Relaxed structures: F-43m GaP(110) on Pna21 MgSiN2(010)

4 cells of GaP(110) on 3 of MgSiN2(010), with [001] along [100]; the film is strained by −2.9% and −3.2% in the plane and +1.9% along its normal. The learned potential PET-MAD placed the film on the substrate, for up to three pairs of terminations. DFT then relaxed up to 6 Å on each side of the interface, with the rest of the substrate held and the rest of the film rigid, and the same atoms of each slab alone.

The interface (40 Ga, 36 Mg, 72 N, 40 P and 36 Si atoms), relaxed in r2SCAN+rVV10:
224
Lattice="0 5.2609 0 -14.9217 0 0 0 0 51.2" pbc="T T F"
N -12.028 2.103 6.819
N -7.054 2.103 6.819
N -2.08 2.103 6.819
Mg -10.006 2.171 6.976
Mg -5.032 2.171 6.976
Mg -0.058 2.171 6.976
N -14.2 0.272 7.215
N -9.226 0.272 7.215
N -4.252 0.272 7.215
Si -12.575 0.647 7.312
Si -7.601 0.647 7.312
Si -2.627 0.647 7.312
N -11.72 4.99 8.443
N -6.746 4.99 8.443
N -1.772 4.99 8.443
Mg -12.447 3.116 8.553
Mg -7.473 3.116 8.553
Mg -2.499 3.116 8.553
Si -9.989 4.886 8.614
Si -5.016 4.886 8.614
Si -0.042 4.886 8.614
N -14.544 3.203 8.796
N -9.571 3.203 8.796
N -4.597 3.203 8.796
N -14.539 0.575 10.035
N -9.565 0.575 10.035
N -4.591 0.575 10.035
Si -10.015 2.266 10.213
Si -5.042 2.266 10.213
Si -0.068 2.266 10.213
Mg -12.431 0.452 10.277
Mg -7.457 0.452 10.277
Mg -2.483 0.452 10.277
N -11.742 2.385 10.406
N -6.768 2.385 10.406
N -1.794 2.385 10.406
N -14.225 2.888 11.64
N -9.251 2.888 11.64
N -4.277 2.888 11.64
Si -12.499 3 11.835
Si -7.525 3 11.835
Si -2.551 3 11.835
Mg -9.95 4.82 11.818
Mg -4.976 4.82 11.818
Mg -0.003 4.82 11.818
N -12.052 4.688 12.028
N -7.078 4.688 12.028
N -2.104 4.688 12.028
N -12.052 2.057 13.248
N -7.078 2.057 13.248
N -2.104 2.057 13.248
Si -12.499 0.37 13.44
Si -7.525 0.37 13.44
Si -2.551 0.37 13.44
Mg -9.95 2.189 13.457
Mg -4.976 2.189 13.457
Mg -0.003 2.189 13.457
N -14.228 0.257 13.633
N -9.254 0.257 13.633
N -4.28 0.257 13.633
N -11.741 5.004 14.865
N -6.767 5.004 14.865
N -1.793 5.004 14.865
Mg -12.437 3.072 15.041
Mg -7.463 3.072 15.041
Mg -2.489 3.072 15.041
Si -10.012 4.891 15.057
Si -5.038 4.891 15.057
Si -0.065 4.891 15.057
N -14.539 3.204 15.25
N -9.565 3.204 15.25
N -4.591 3.204 15.25
N -14.539 0.573 16.47
N -9.565 0.573 16.47
N -4.591 0.573 16.47
Mg -12.437 0.441 16.68
Mg -7.463 0.441 16.68
Mg -2.489 0.441 16.68
Si -10.012 2.261 16.663
Si -5.038 2.261 16.663
Si -0.065 2.261 16.663
N -11.741 2.373 16.855
N -6.767 2.373 16.855
N -1.793 2.373 16.855
N -14.228 2.888 18.088
N -9.254 2.888 18.088
N -4.28 2.888 18.088
Si -12.499 3 18.28
Si -7.525 3 18.28
Si -2.551 3 18.28
Mg -9.95 4.82 18.263
Mg -4.976 4.82 18.263
Mg -0.003 4.82 18.263
N -12.052 4.688 18.473
N -7.078 4.688 18.473
N -2.104 4.688 18.473
N -12.052 2.057 19.693
N -7.078 2.057 19.693
N -2.104 2.057 19.693
Si -12.503 0.386 19.872
Si -7.516 0.362 19.906
Si -2.557 0.363 19.884
Mg -9.956 2.188 19.867
Mg -4.98 2.174 19.939
Mg -0.004 2.186 19.868
N -14.229 0.277 20.038
N -4.287 0.21 20.116
N -9.244 0.281 20.053
N -1.787 4.989 21.285
N -11.755 5.066 21.313
Si -0.058 4.896 21.444
N -6.767 4.991 21.374
Mg -12.404 3.129 21.459
Mg -2.485 3.074 21.477
Si -10.016 4.933 21.468
Mg -7.478 3.028 21.588
N -14.532 3.217 21.598
N -9.613 3.232 21.579
Si -5.036 4.855 21.563
N -4.569 3.164 21.862
N -14.569 0.599 22.842
N -4.481 0.503 22.947
N -9.587 0.636 22.872
Si -9.977 2.337 23.045
Si -0.032 2.291 23.01
Mg -2.397 0.434 23.101
Mg -12.494 0.587 23.091
Si -4.973 2.123 23.229
Mg -7.506 0.382 23.309
N -1.756 2.37 23.255
N -11.703 2.499 23.325
N -6.657 2.264 23.517
N -9.118 3.176 24.223
N -14.226 2.992 24.358
Si -12.59 3.173 24.646
Mg -10.207 4.796 24.587
Mg -4.634 4.636 24.687
Mg -14.898 4.911 24.679
N -4.041 2.572 24.822
Si -2.24 2.957 24.777
Si -7.533 3.14 24.76
N -2.191 4.657 24.903
N -12.389 4.867 24.91
N -6.681 4.617 24.978
P -4.433 1.671 26.329
P -0.819 1.866 26.345
Ga -6.519 0.415 26.545
Ga -2.475 0.345 26.613
Ga -12.872 0.404 26.576
Ga -9.752 0.816 26.592
P -11.675 2.287 26.599
P -7.91 2.163 26.783
Ga -4.383 3.04 28.422
Ga -0.607 3.084 28.367
P -2.506 4.393 28.544
P -13.721 4.606 28.472
Ga -11.758 3.373 28.626
P -6.08 4.61 28.566
P -9.904 4.771 28.601
Ga -8.037 3.402 28.693
P -0.606 1.954 30.445
Ga -2.453 0.54 30.46
Ga -13.666 0.612 30.477
Ga -6.157 0.619 30.524
P -4.295 1.934 30.483
P -11.8 1.985 30.501
P -8.028 1.98 30.53
Ga -9.915 0.658 30.563
Ga -11.78 3.238 32.46
Ga -8.05 3.238 32.46
Ga -4.319 3.238 32.46
Ga -0.589 3.238 32.46
P -13.645 4.593 32.46
P -9.915 4.593 32.46
P -6.184 4.593 32.46
P -2.454 4.593 32.46
Ga -13.645 0.608 34.419
Ga -9.915 0.608 34.419
Ga -6.184 0.608 34.419
Ga -2.454 0.608 34.419
P -11.78 1.962 34.419
P -8.05 1.962 34.419
P -4.319 1.962 34.419
P -0.589 1.962 34.419
Ga -11.78 3.238 36.378
Ga -8.05 3.238 36.378
Ga -4.319 3.238 36.378
Ga -0.589 3.238 36.378
P -13.645 4.593 36.378
P -9.915 4.593 36.378
P -6.184 4.593 36.378
P -2.454 4.593 36.378
Ga -13.645 0.608 38.337
Ga -9.915 0.608 38.337
Ga -6.184 0.608 38.337
Ga -2.454 0.608 38.337
P -11.78 1.962 38.336
P -8.05 1.962 38.336
P -4.319 1.962 38.336
P -0.589 1.962 38.336
Ga -11.78 3.258 40.264
Ga -8.049 3.258 40.264
Ga -4.319 3.258 40.264
Ga -0.589 3.258 40.264
P -13.647 4.618 40.313
P -9.916 4.618 40.313
P -6.186 4.618 40.313
P -2.455 4.618 40.313
P -11.782 1.966 42.215
P -8.052 1.966 42.215
P -4.321 1.966 42.215
P -0.591 1.966 42.215
Ga -13.646 0.604 42.334
Ga -9.915 0.604 42.334
Ga -6.185 0.604 42.334
Ga -2.454 0.604 42.334
Ga -11.784 3.622 43.817
Ga -8.054 3.622 43.817
Ga -4.323 3.622 43.817
Ga -0.593 3.622 43.817
P -13.65 4.775 44.446
P -9.92 4.775 44.446
P -6.189 4.775 44.446
P -2.459 4.775 44.446

The strained slab of F-43m GaP(110) alone (40 Ga and 40 P atoms), relaxed in r2SCAN+rVV10:
80
Lattice="0 5.2609 0 -14.9217 0 0 0 0 32" pbc="T T F"
P -11.813 2.093 6.938
P -8.083 2.092 6.938
P -4.352 2.092 6.938
P -0.622 2.093 6.937
Ga -13.678 0.938 7.573
Ga -9.948 0.939 7.573
Ga -6.217 0.939 7.573
Ga -2.487 0.939 7.573
Ga -11.812 3.168 9.053
Ga -8.081 3.168 9.053
Ga -4.351 3.168 9.053
Ga -0.621 3.168 9.053
P -13.677 4.537 9.167
P -9.947 4.537 9.168
P -6.216 4.537 9.168
P -2.486 4.537 9.168
Ga -13.677 0.565 11.127
Ga -9.947 0.565 11.127
Ga -6.216 0.565 11.127
Ga -2.486 0.565 11.127
P -11.812 1.93 11.076
P -8.081 1.93 11.076
P -4.351 1.93 11.076
P -0.621 1.93 11.076
Ga -11.812 3.179 13.062
Ga -8.082 3.179 13.062
Ga -4.351 3.179 13.062
Ga -0.621 3.179 13.062
P -13.678 4.534 13.061
P -9.947 4.534 13.061
P -6.217 4.534 13.061
P -2.486 4.534 13.061
Ga -13.678 0.549 15.021
Ga -9.947 0.549 15.021
Ga -6.217 0.549 15.021
Ga -2.486 0.549 15.021
P -11.812 1.904 15.02
P -8.082 1.904 15.02
P -4.351 1.904 15.02
P -0.621 1.904 15.02
Ga -11.812 3.179 16.979
Ga -8.082 3.179 16.979
Ga -4.351 3.179 16.979
Ga -0.621 3.179 16.979
P -13.678 4.534 16.979
P -9.947 4.534 16.979
P -6.217 4.534 16.979
P -2.486 4.534 16.979
Ga -13.678 0.549 18.938
Ga -9.947 0.549 18.938
Ga -6.217 0.549 18.938
Ga -2.486 0.549 18.938
P -11.812 1.904 18.938
P -8.082 1.904 18.938
P -4.351 1.904 18.938
P -0.621 1.904 18.938
Ga -11.812 3.199 20.865
Ga -8.082 3.199 20.865
Ga -4.351 3.199 20.865
Ga -0.621 3.199 20.865
P -13.679 4.56 20.914
P -9.949 4.56 20.914
P -6.218 4.56 20.914
P -2.488 4.56 20.914
P -11.814 1.907 22.817
P -8.084 1.907 22.817
P -4.354 1.907 22.817
P -0.623 1.907 22.817
Ga -13.678 0.545 22.935
Ga -9.948 0.545 22.935
Ga -6.217 0.545 22.935
Ga -2.487 0.545 22.935
Ga -11.817 3.563 24.419
Ga -8.086 3.563 24.419
Ga -4.356 3.563 24.419
Ga -0.625 3.563 24.419
P -13.682 4.716 25.047
P -9.952 4.716 25.047
P -6.221 4.716 25.047
P -2.491 4.716 25.047

The interface (40 Ga, 36 Mg, 72 N, 40 P and 36 Si atoms), relaxed in r2SCAN+rVV10:
224
Lattice="0 5.2609 0 -14.9217 0 0 0 0 51.2" pbc="T T F"
N -14.253 2.891 6.691
N -9.279 2.891 6.691
N -4.306 2.891 6.691
Mg -9.999 4.757 6.847
Mg -5.025 4.757 6.847
Mg -0.051 4.757 6.847
N -12.012 4.677 7.113
N -7.038 4.677 7.113
N -2.064 4.677 7.113
Si -12.716 3.144 7.171
Si -7.742 3.144 7.171
Si -2.768 3.144 7.171
N -12.038 2.048 8.295
N -7.064 2.048 8.295
N -2.09 2.048 8.295
Si -12.505 0.367 8.48
Si -7.532 0.367 8.48
Si -2.558 0.367 8.48
Mg -9.982 2.175 8.463
Mg -5.009 2.175 8.463
Mg -0.035 2.175 8.463
N -14.232 0.256 8.666
N -9.258 0.256 8.666
N -4.284 0.256 8.666
N -11.746 5.019 9.919
N -6.772 5.019 9.919
N -1.798 5.019 9.919
Mg -12.438 3.079 10.118
Mg -7.464 3.079 10.118
Mg -2.49 3.079 10.118
Si -10.015 4.893 10.099
Si -5.041 4.893 10.099
Si -0.067 4.893 10.099
N -14.549 3.203 10.293
N -9.575 3.203 10.293
N -4.601 3.203 10.293
N -14.541 0.576 11.512
N -9.567 0.576 11.512
N -4.593 0.576 11.512
Mg -12.437 0.441 11.726
Mg -7.463 0.441 11.726
Mg -2.489 0.441 11.726
Si -10.012 2.261 11.709
Si -5.038 2.261 11.709
Si -0.065 2.261 11.709
N -11.741 2.373 11.902
N -6.767 2.373 11.902
N -1.793 2.373 11.902
N -14.228 2.888 13.134
N -9.254 2.888 13.134
N -4.28 2.888 13.134
Si -12.499 3 13.327
Si -7.525 3 13.327
Si -2.551 3 13.327
Mg -9.95 4.82 13.31
Mg -4.976 4.82 13.31
Mg -0.003 4.82 13.31
N -12.052 4.688 13.519
N -7.078 4.688 13.519
N -2.104 4.688 13.519
N -12.052 2.057 14.739
N -7.078 2.057 14.739
N -2.104 2.057 14.739
Si -12.499 0.37 14.932
Si -7.525 0.37 14.932
Si -2.551 0.37 14.932
Mg -9.95 2.189 14.949
Mg -4.976 2.189 14.949
Mg -0.003 2.189 14.949
N -14.228 0.257 15.124
N -9.254 0.257 15.124
N -4.28 0.257 15.124
N -11.741 5.004 16.357
N -6.767 5.004 16.357
N -1.793 5.004 16.357
Mg -12.437 3.072 16.532
Mg -7.463 3.072 16.532
Mg -2.489 3.072 16.532
Si -10.012 4.891 16.549
Si -5.038 4.891 16.549
Si -0.065 4.891 16.549
N -14.539 3.204 16.742
N -9.565 3.204 16.742
N -4.591 3.204 16.742
N -14.539 0.573 17.962
N -9.565 0.573 17.962
N -4.591 0.573 17.962
Mg -12.437 0.441 18.172
Mg -7.463 0.441 18.172
Mg -2.489 0.441 18.172
Si -10.012 2.261 18.155
Si -5.038 2.261 18.155
Si -0.065 2.261 18.155
N -11.741 2.373 18.347
N -6.767 2.373 18.347
N -1.793 2.373 18.347
N -14.228 2.888 19.58
N -9.254 2.888 19.58
N -4.28 2.888 19.58
Mg -9.948 4.807 19.744
Mg -4.989 4.817 19.746
Mg -0.021 4.807 19.717
Si -12.494 2.992 19.782
Si -7.522 2.997 19.778
Si -2.558 3.012 19.786
N -12.033 4.673 19.975
N -7.088 4.686 19.971
N -2.106 4.702 19.978
N -12.036 2.039 21.198
N -7.099 2.053 21.198
N -2.14 2.092 21.236
Mg -0.029 2.189 21.333
Si -12.502 0.35 21.381
Si -7.532 0.357 21.395
Si -2.578 0.385 21.395
Mg -9.934 2.156 21.354
Mg -4.964 2.207 21.433
N -4.303 0.245 21.537
N -14.24 0.263 21.475
N -9.27 0.215 21.569
N -11.748 4.973 22.837
N -6.794 5.005 22.823
N -1.808 5.043 22.837
Si -0.075 4.948 22.913
Mg -12.429 3.023 23.024
Mg -7.447 3.053 23.018
Si -10.02 4.861 22.999
Si -5.058 4.961 23.009
Mg -2.579 3.144 23.125
N -14.48 3.284 23.099
N -9.571 3.164 23.206
N -4.661 3.279 23.259
N -14.428 0.676 24.175
Si -0.139 2.179 24.221
N -4.55 0.728 24.27
N -9.466 0.521 24.372
Si -10.128 2.055 24.36
Si -5.151 2.276 24.634
Mg -12.536 0.333 24.726
Mg -7.413 0.385 24.703
Mg -2.555 0.574 24.726
N -11.712 2.215 24.864
N -6.899 2.334 24.852
N -1.612 2.434 24.917
Ga -7.556 2.983 26.528
P -13.665 4.254 26.634
Ga -11.822 2.912 26.683
Ga -0.89 3.121 26.689
Ga -4.349 3.213 26.729
P -9.732 3.962 26.843
P -6.154 4.733 26.776
P -2.552 4.622 26.874
Ga -13.704 0.263 28.596
Ga -9.823 0.261 28.606
P -11.759 1.556 28.613
P -8.088 1.807 28.555
P -0.576 1.761 28.623
P -4.345 1.909 28.724
Ga -6.13 0.479 28.796
Ga -2.5 0.51 28.821
Ga -11.768 2.95 30.563
Ga -8.047 3.008 30.605
Ga -0.557 3.009 30.609
P -13.614 4.362 30.636
P -9.911 4.357 30.645
Ga -4.3 3.089 30.692
P -6.202 4.4 30.678
P -2.418 4.399 30.687
Ga -13.625 0.401 32.604
Ga -9.895 0.401 32.604
Ga -6.164 0.401 32.604
Ga -2.434 0.401 32.604
P -11.76 1.756 32.604
P -8.029 1.756 32.604
P -4.299 1.756 32.604
P -0.569 1.756 32.604
Ga -11.76 3.031 34.563
Ga -8.029 3.031 34.563
Ga -4.299 3.031 34.563
Ga -0.569 3.031 34.563
P -13.625 4.386 34.563
P -9.895 4.386 34.563
P -6.164 4.386 34.563
P -2.434 4.386 34.563
Ga -13.625 0.401 36.522
Ga -9.895 0.401 36.522
Ga -6.164 0.401 36.522
Ga -2.434 0.401 36.522
P -11.76 1.756 36.521
P -8.029 1.756 36.521
P -4.299 1.756 36.521
P -0.569 1.756 36.521
Ga -11.76 3.031 38.481
Ga -8.029 3.031 38.481
Ga -4.299 3.031 38.481
Ga -0.569 3.031 38.481
P -13.625 4.386 38.48
P -9.895 4.386 38.48
P -6.164 4.386 38.48
P -2.434 4.386 38.48
Ga -13.625 0.421 40.407
Ga -9.895 0.421 40.407
Ga -6.164 0.421 40.407
Ga -2.434 0.421 40.407
P -11.761 1.781 40.456
P -8.031 1.781 40.456
P -4.301 1.781 40.456
P -0.57 1.781 40.456
P -13.627 4.389 42.359
P -9.897 4.389 42.359
P -6.166 4.389 42.359
P -2.436 4.389 42.359
Ga -11.76 3.028 42.478
Ga -8.03 3.028 42.478
Ga -4.3 3.028 42.478
Ga -0.569 3.028 42.478
Ga -13.629 0.785 43.961
Ga -9.899 0.785 43.961
Ga -6.168 0.785 43.961
Ga -2.438 0.785 43.961
P -11.765 1.938 44.59
P -8.034 1.938 44.59
P -4.304 1.938 44.59
P -0.573 1.938 44.59
